Ta4Rh3Au (I4/mmm)

Ta4Rh3Au was modelled from TaRh (P4/mmm; itself a constructed crystal) by replacing 25% of the Rh by Au in an ordered pattern.

We optimised the atoms and lattice with plane-wave r2SCAN in our DFT code, keeping the symmetry. For comparison we relaxed it with the hybrid HSE06 (our DFT code) and PBEsol (our DFT code).

Computing times, on virtual CPUs of a shared AMD EPYC server
Method | k-points | One run
r2SCAN (our DFT code) | 9×9×9 | 69 s on 1 CPU
PBEsol (our DFT code) | 9×9×9 | 58 s on 1 CPU
SCAN (VASP) | 9×9×9 | not given
HSE06 (our DFT code) | 7×7×7 | 44 s on 8 CPUs
RPA@r2SCAN (VASP) | n/a | not given
One run is the wall time to compute the 8-atom cell from scratch, at fixed geometry with those k-points, plus any analysis of its bands, orbitals and charges, which differs between methods. The RPA's time for a cell covers about twenty starts of its program, on the primitive cell and several k-meshes, which count as one run.

HSE06 tends to make a metal's bands too wide and its moments too large, so a GGA is often nearer to measurement. The density of states is a broadened average over interpolated bands, and can be 20% or more from the value at the Fermi level itself.

{"space_group": "I4/mmm (No. 139)", "abc_angstrom": [5.655, 5.655, 7.972], "angles": [90, 90, 90], "sites": [["Au", "2b", 0, 0, 0.5], ["Rh", "4c", 0, 0.5, 0], ["Rh", "2a", 0, 0, 0], ["Ta", "8f", 0.25, 0.25, 0.25]]}

At 0 K, r2SCAN finds no imaginary vibration at the zone centre. Its r2SCAN energy of mixing from TaRh and TaAu in the P4/mmm structure is +9 meV/atom. The RPA's numerical error is about 5 meV per atom in a crystal with a clear gap and 15 in one without, or at times three times that, so it doesn't resolve smaller differences. Between two structures, the frozen 4f shell of Ta can add up to 5 meV per atom for each 1% by which their volumes differ. In RPA@r2SCAN (VASP), at the r2SCAN geometry, this crystal's formation energy from the elements is −0.359 eV/atom, and its energy of mixing from TaRh and TaAu in the P4/mmm structure is 0.4 meV/atom.

Property | Method and value
Formation energy (eV/atom) | r2SCAN gives −0.375, HSE06 gives −0.451, PBEsol gives −0.376
Volume per atom (Å³) | r2SCAN gives 15.93, HSE06 gives 15.83, PBEsol gives 15.68
Bulk modulus (GPa) | HSE06 gives 251, PBEsol gives 252
Density of states within 0.4 eV of E_F (states/eV per atom) | r2SCAN gives 0.71, HSE06 gives 0.58, PBEsol gives 0.74
Shear modulus (GPa) | HSE06 gives 95, PBEsol gives 96
Debye temperature from elasticity (K) | HSE06 gives 322, PBEsol gives 324

It has no band gap in r2SCAN, and the states at the Fermi level are mainly Ta d and Rh d. It has none in HSE06 either.